Relaxed structures from a DFT study of CH2CH adsorbed on Si/Ti-terminated C54-TiSi2(131) (axes a < b < c)

They can include metastable forms and reference structures, such as a clean host or a free molecule. Learned potentials proposed many of the starting structures, and made any amorphous part.

A slab (C2H3Si48Ti24), relaxed in rev-vdW-DF2 with the first 36 atoms held:
77
Lattice="11.2998 0 0 -0.3276 9.7828 0 0 0 22.5" pbc="T T F"
Ti 2.534 0.134 6.02
Si -0.004 1.211 6
Si 8.731 2.317 6.04
Ti 6.192 3.394 6.02
Si 3.653 4.472 6
Si 1.088 5.578 6.04
Ti 9.849 6.655 6.02
Si 7.311 7.733 6
Si 4.746 8.839 6.04
Si 6.667 0.95 6.576
Si 4.103 2.057 6.615
Ti 1.564 3.134 6.596
Si 10.325 4.211 6.576
Si 7.76 5.317 6.615
Ti 5.221 6.395 6.596
Si 2.682 7.472 6.576
Si 0.117 8.578 6.615
Ti 8.879 9.656 6.596
Si 4.083 0.167 8.302
Si 1.518 1.274 8.342
Ti 10.279 2.351 8.322
Si 7.74 3.428 8.302
Si 5.175 4.535 8.342
Ti 2.636 5.612 8.322
Si 0.098 6.689 8.302
Si 8.832 7.796 8.342
Ti 6.294 8.873 8.322
Si 8.189 1.013 8.918
Ti 5.651 2.09 8.898
Si 3.112 3.168 8.878
Si 0.547 4.274 8.918
Ti 9.308 5.351 8.898
Si 6.769 6.428 8.878
Si 4.204 7.535 8.918
Ti 1.666 8.612 8.898
Si 10.427 9.69 8.878
Si 0.513 2.395 10.623
Si 4.175 5.649 10.618
Si 7.828 8.903 10.614
Si 5.603 0.26 10.681
Ti 3.047 1.33 10.676
Si 9.259 3.516 10.681
Ti 6.705 4.584 10.677
Si 1.613 6.771 10.663
Ti 10.352 7.843 10.658
Ti 9.726 1.041 11.212
Si 7.23 2.148 11.178
Ti 2.086 4.304 11.221
Si 10.882 5.405 11.183
Ti 5.735 7.56 11.242
Si 3.218 8.671 11.182
Si 0.932 0.005 11.256
Si 4.605 3.26 11.292
Si 8.263 6.521 11.291
Si 0.64 7.808 12.84
Ti 7.174 0.292 12.878
Si 4.672 1.267 12.942
Ti 10.803 3.539 12.894
Si 8.344 4.53 12.905
Ti 3.153 6.834 12.93
Si 1.979 2.461 12.954
Si 5.673 5.694 12.956
Si 9.31 8.983 12.97
Si -0.036 1.037 13.467
Si 8.759 2.115 13.543
Ti 6.214 3.247 13.453
Si 3.649 4.287 13.485
Si 1.077 5.403 13.505
Ti 9.868 6.509 13.452
Si 7.348 7.562 13.504
Si 4.911 8.643 13.48
Ti 2.192 9.728 13.546
C 3.532 8.178 14.656
H 3.239 7.111 14.906
C 2.957 9.148 15.543
H 3.888 0.193 15.928
H 2.17 8.801 16.225

A slab (C2H3Si48Ti24), relaxed in rev-vdW-DF2 with the first 36 atoms held:
77
Lattice="11.2998 0 0 -0.3276 9.7828 0 0 0 22.5" pbc="T T F"
Ti 2.534 0.134 6.02
Si -0.004 1.211 6
Si 8.731 2.317 6.04
Ti 6.192 3.394 6.02
Si 3.653 4.472 6
Si 1.088 5.578 6.04
Ti 9.849 6.655 6.02
Si 7.311 7.733 6
Si 4.746 8.839 6.04
Si 6.667 0.95 6.576
Si 4.103 2.057 6.615
Ti 1.564 3.134 6.596
Si 10.325 4.211 6.576
Si 7.76 5.317 6.615
Ti 5.221 6.395 6.596
Si 2.682 7.472 6.576
Si 0.117 8.578 6.615
Ti 8.879 9.656 6.596
Si 4.083 0.167 8.302
Si 1.518 1.274 8.342
Ti 10.279 2.351 8.322
Si 7.74 3.428 8.302
Si 5.175 4.535 8.342
Ti 2.636 5.612 8.322
Si 0.098 6.689 8.302
Si 8.832 7.796 8.342
Ti 6.294 8.873 8.322
Si 8.189 1.013 8.918
Ti 5.651 2.09 8.898
Si 3.112 3.168 8.878
Si 0.547 4.274 8.918
Ti 9.308 5.351 8.898
Si 6.769 6.428 8.878
Si 4.204 7.535 8.918
Ti 1.666 8.612 8.898
Si 10.427 9.69 8.878
Si 5.639 0.227 10.62
Si 0.501 2.395 10.586
Si 4.168 5.651 10.617
Si 7.839 8.907 10.616
Ti 3.039 1.313 10.689
Si 9.254 3.531 10.694
Ti 6.701 4.597 10.681
Si 1.605 6.787 10.697
Ti 10.356 7.841 10.664
Ti 9.726 1.054 11.228
Si 7.231 2.152 11.17
Si 10.882 5.412 11.196
Ti 5.745 7.566 11.216
Si 3.254 8.662 11.157
Si 0.6 9.775 11.249
Si 4.6 3.255 11.333
Ti 2.091 4.294 11.287
Si 8.268 6.523 11.282
Ti 7.145 0.282 12.878
Si 4.743 1.244 12.894
Si 1.899 2.409 12.943
Ti 10.805 3.53 12.892
Si 8.342 4.55 12.928
Ti 3.134 6.864 12.901
Si 0.676 7.838 12.939
Si 5.692 5.774 13.024
Si 9.302 8.977 12.95
Ti 2.581 0.049 13.37
Ti 6.22 3.282 13.447
Si 3.694 4.47 13.414
Si 11.237 1.042 13.496
Si 8.708 2.155 13.521
Si 1.033 5.449 13.527
Ti 9.856 6.532 13.466
Si 7.289 7.606 13.518
Si 4.807 8.616 13.554
C 3.375 1.862 14.294
C 3.91 3.174 14.847
H 3.133 1.146 15.137
H 4.958 3.067 15.276
H 3.337 3.544 15.716

A slab (C2H3Si48Ti24), relaxed in rev-vdW-DF2 with the first 36 atoms held:
77
Lattice="11.2998 0 0 -0.3276 9.7828 0 0 0 22.5" pbc="T T F"
Ti 2.534 0.134 6.02
Si -0.004 1.211 6
Si 8.731 2.317 6.04
Ti 6.192 3.394 6.02
Si 3.653 4.472 6
Si 1.088 5.578 6.04
Ti 9.849 6.655 6.02
Si 7.311 7.733 6
Si 4.746 8.839 6.04
Si 6.667 0.95 6.576
Si 4.103 2.057 6.615
Ti 1.564 3.134 6.596
Si 10.325 4.211 6.576
Si 7.76 5.317 6.615
Ti 5.221 6.395 6.596
Si 2.682 7.472 6.576
Si 0.117 8.578 6.615
Ti 8.879 9.656 6.596
Si 4.083 0.167 8.302
Si 1.518 1.274 8.342
Ti 10.279 2.351 8.322
Si 7.74 3.428 8.302
Si 5.175 4.535 8.342
Ti 2.636 5.612 8.322
Si 0.098 6.689 8.302
Si 8.832 7.796 8.342
Ti 6.294 8.873 8.322
Si 8.189 1.013 8.918
Ti 5.651 2.09 8.898
Si 3.112 3.168 8.878
Si 0.547 4.274 8.918
Ti 9.308 5.351 8.898
Si 6.769 6.428 8.878
Si 4.204 7.535 8.918
Ti 1.666 8.612 8.898
Si 10.427 9.69 8.878
Si 0.522 2.4 10.623
Si 4.172 5.638 10.621
Si 7.827 8.912 10.616
Si 5.599 0.254 10.674
Ti 3.052 1.313 10.651
Si 9.263 3.514 10.68
Ti 6.708 4.581 10.664
Si 1.604 6.78 10.685
Ti 10.354 7.851 10.677
Ti 9.731 1.042 11.198
Si 7.245 2.134 11.178
Si 10.877 5.409 11.189
Ti 5.74 7.565 11.204
Si 3.239 8.664 11.177
Si 0.951 0.004 11.251
Si 4.62 3.24 11.309
Ti 2.092 4.304 11.311
Si 8.258 6.523 11.268
Ti 7.134 0.271 12.883
Si 4.671 1.285 12.899
Si 1.995 2.395 12.933
Ti 10.798 3.534 12.904
Si 8.336 4.547 12.883
Si 5.621 5.734 12.938
Ti 3.128 6.829 12.886
Si 0.663 7.84 12.918
Si 9.284 9.001 12.959
Ti 9.833 6.538 13.446
Ti 2.231 9.773 13.435
Si 11.246 1.04 13.478
Si 8.745 2.099 13.503
Ti 6.233 3.239 13.526
Si 0.986 5.463 13.514
Si 7.259 7.552 13.482
Si 4.769 8.622 13.532
Si 3.65 4.403 13.593
C 4.362 3.485 15.063
H 3.794 2.612 15.402
H 6.123 4.666 15.539
C 5.582 3.716 15.683
H 5.916 3.099 16.521

A slab (C2H3Si48Ti24), relaxed in rev-vdW-DF2 with the first 36 atoms held:
77
Lattice="11.2998 0 0 -0.3276 9.7828 0 0 0 22.5" pbc="T T F"
Ti 2.534 0.134 6.02
Si -0.004 1.211 6
Si 8.731 2.317 6.04
Ti 6.192 3.394 6.02
Si 3.653 4.472 6
Si 1.088 5.578 6.04
Ti 9.849 6.655 6.02
Si 7.311 7.733 6
Si 4.746 8.839 6.04
Si 6.667 0.95 6.576
Si 4.103 2.057 6.615
Ti 1.564 3.134 6.596
Si 10.325 4.211 6.576
Si 7.76 5.317 6.615
Ti 5.221 6.395 6.596
Si 2.682 7.472 6.576
Si 0.117 8.578 6.615
Ti 8.879 9.656 6.596
Si 4.083 0.167 8.302
Si 1.518 1.274 8.342
Ti 10.279 2.351 8.322
Si 7.74 3.428 8.302
Si 5.175 4.535 8.342
Ti 2.636 5.612 8.322
Si 0.098 6.689 8.302
Si 8.832 7.796 8.342
Ti 6.294 8.873 8.322
Si 8.189 1.013 8.918
Ti 5.651 2.09 8.898
Si 3.112 3.168 8.878
Si 0.547 4.274 8.918
Ti 9.308 5.351 8.898
Si 6.769 6.428 8.878
Si 4.204 7.535 8.918
Ti 1.666 8.612 8.898
Si 10.427 9.69 8.878
Si 0.503 2.38 10.636
Si 4.171 5.661 10.62
Si 7.842 8.94 10.617
Si 5.598 0.252 10.664
Ti 3.036 1.318 10.68
Si 9.233 3.519 10.692
Ti 6.694 4.592 10.673
Si 1.621 6.769 10.667
Ti 10.365 7.825 10.658
Si 7.185 2.151 11.174
Ti 2.099 4.301 11.206
Si 10.891 5.389 11.197
Si 8.258 6.539 11.243
Ti 5.752 7.58 11.2
Si 3.25 8.652 11.159
Si 0.646 9.736 11.203
Si 4.587 3.272 11.274
Ti 9.716 1.076 11.391
Ti 7.151 0.28 12.889
Si 4.686 1.299 12.883
Si 1.965 2.433 12.937
Si 8.267 4.591 12.852
Ti 3.139 6.812 12.887
Si 0.66 7.845 12.943
Si 9.303 8.896 12.927
Ti 10.751 3.537 12.982
Si 5.617 5.754 12.956
Ti 6.152 3.29 13.429
Ti 2.281 9.745 13.394
Si 3.605 4.314 13.481
Si 1.086 5.384 13.491
Ti 9.859 6.505 13.451
Si 7.255 7.561 13.491
Si 4.775 8.634 13.508
Si 0.116 0.855 13.57
Si 8.563 2.25 13.673
C 9.97 2.683 14.859
C 10.789 1.476 15.281
H 9.686 3.388 15.658
H 10.236 0.691 15.831
H 0.361 1.767 15.895

A slab (C2H3Si48Ti24), relaxed in rev-vdW-DF2 with the first 36 atoms held:
77
Lattice="11.2998 0 0 -0.3276 9.7828 0 0 0 22.5" pbc="T T F"
Ti 2.534 0.134 6.02
Si -0.004 1.211 6
Si 8.731 2.317 6.04
Ti 6.192 3.394 6.02
Si 3.653 4.472 6
Si 1.088 5.578 6.04
Ti 9.849 6.655 6.02
Si 7.311 7.733 6
Si 4.746 8.839 6.04
Si 6.667 0.95 6.576
Si 4.103 2.057 6.615
Ti 1.564 3.134 6.596
Si 10.325 4.211 6.576
Si 7.76 5.317 6.615
Ti 5.221 6.395 6.596
Si 2.682 7.472 6.576
Si 0.117 8.578 6.615
Ti 8.879 9.656 6.596
Si 4.083 0.167 8.302
Si 1.518 1.274 8.342
Ti 10.279 2.351 8.322
Si 7.74 3.428 8.302
Si 5.175 4.535 8.342
Ti 2.636 5.612 8.322
Si 0.098 6.689 8.302
Si 8.832 7.796 8.342
Ti 6.294 8.873 8.322
Si 8.189 1.013 8.918
Ti 5.651 2.09 8.898
Si 3.112 3.168 8.878
Si 0.547 4.274 8.918
Ti 9.308 5.351 8.898
Si 6.769 6.428 8.878
Si 4.204 7.535 8.918
Ti 1.666 8.612 8.898
Si 10.427 9.69 8.878
Si 5.647 0.225 10.618
Si 0.495 2.391 10.594
Si 4.169 5.659 10.615
Si 7.846 8.888 10.602
Si 9.245 3.529 10.693
Ti 6.699 4.595 10.688
Si 1.608 6.785 10.674
Ti 10.357 7.841 10.662
Ti 3.038 1.357 10.776
Ti 9.728 1.046 11.235
Si 7.232 2.148 11.164
Ti 2.074 4.3 11.197
Si 10.881 5.412 11.173
Ti 5.74 7.559 11.249
Si 3.246 8.684 11.153
Si 8.268 6.515 11.294
Si 0.605 9.775 11.27
Si 4.606 3.282 11.368
Ti 7.185 0.262 12.842
Si 4.779 1.223 12.941
Ti 10.805 3.538 12.871
Ti 3.139 6.89 12.882
Si 0.669 7.816 12.904
Si 1.927 2.472 13.046
Si 8.353 4.529 12.956
Si 9.316 8.962 12.954
Si 5.708 5.707 13.051
Ti 6.236 3.214 13.438
Si 3.572 4.503 13.438
Ti 2.231 9.744 13.401
Si -0.029 1.056 13.504
Si 8.73 2.139 13.527
Si 1.056 5.428 13.474
Ti 9.873 6.515 13.464
Si 7.289 7.586 13.53
Si 4.829 8.638 13.582
C 3.138 3.002 14.526
C 4.383 2.149 14.69
H 5.223 2.734 15.2
H 4.276 1.308 15.403
H 2.587 3.229 15.452
